Relaxed structures: AcOH

One point defect at a time was put into AcOH: Ac vacancy; Ac interstitial. The perfect cell has 24 atoms. Its lattice was held, and the atoms relaxed.

A neutral Ac vacancy in AcOH (R-3m), 24-atom cell, spin-polarized, relaxed in PBEsol:
{"group": "R3m", "cell": {"a": 8.326, "c": 20.621}, "sites": [["Ac", "3a", 0, 0, 0.2442], ["Ac", "9b", 0.1675, 0.335, 0.0929], ["Ac", "9b", 0.1679, 0.3358, 0.5719], ["H", "3a", 0, 0, 0.3683], ["H", "3a", 0, 0, 0.6223], ["H", "9b", 0.0045, 0.5022, 0.633], ["H", "9b", 0.2004, 0.4007, 0.6926], ["O", "3a", 0, 0, 0.1247], ["O", "3a", 0, 0, 0.8961], ["O", "9b", 0.0076, 0.5038, 0.8818], ["O", "9b", 0.0381, 0.519, 0.1235]]}

A neutral Ac vacancy in AcOH (R-3m), 24-atom cell, spin-polarized, relaxed in r2SCAN:
{"group": "R3m", "cell": {"a": 8.402, "c": 20.868}, "sites": [["Ac", "3a", 0, 0, 0.2436], ["Ac", "9b", 0.1682, 0.3365, 0.5712], ["Ac", "9b", 0.1689, 0.3378, 0.0933], ["H", "3a", 0, 0, 0.3668], ["H", "3a", 0, 0, 0.6248], ["H", "9b", 0.0072, 0.5036, 0.6339], ["H", "9b", 0.1986, 0.3973, 0.6926], ["O", "3a", 0, 0, 0.1233], ["O", "3a", 0, 0, 0.8952], ["O", "9b", 0.0086, 0.5043, 0.8813], ["O", "9b", 0.038, 0.519, 0.124]]}

A neutral Ac interstitial in AcOH (R-3m), 24-atom cell, spin-polarized, relaxed in PBEsol:
{"group": "R-3m", "cell": {"a": 8.326, "c": 20.621}, "sites": [["Ac", "3a", 0, 0, 0], ["Ac", "6c", 0, 0, 0.2571], ["Ac", "18h", 0.0265, 0.5132, 0.2471], ["H", "6c", 0, 0, 0.123], ["H", "18h", 0.0084, 0.5042, 0.8723], ["O", "6c", 0, 0, 0.3733], ["O", "18h", 0.0086, 0.5043, 0.6208]]}

A neutral Ac interstitial in AcOH (R-3m), 24-atom cell, spin-polarized, relaxed in r2SCAN:
{"group": "R-3m", "cell": {"a": 8.402, "c": 20.868}, "sites": [["Ac", "3b", 0, 0, 0.5], ["Ac", "6c", 0, 0, 0.2426], ["Ac", "18h", 0.0277, 0.5139, 0.747], ["H", "6c", 0, 0, 0.3767], ["H", "18h", 0.009, 0.5045, 0.3722], ["O", "6c", 0, 0, 0.1271], ["O", "18h", 0.0095, 0.5048, 0.121]]}
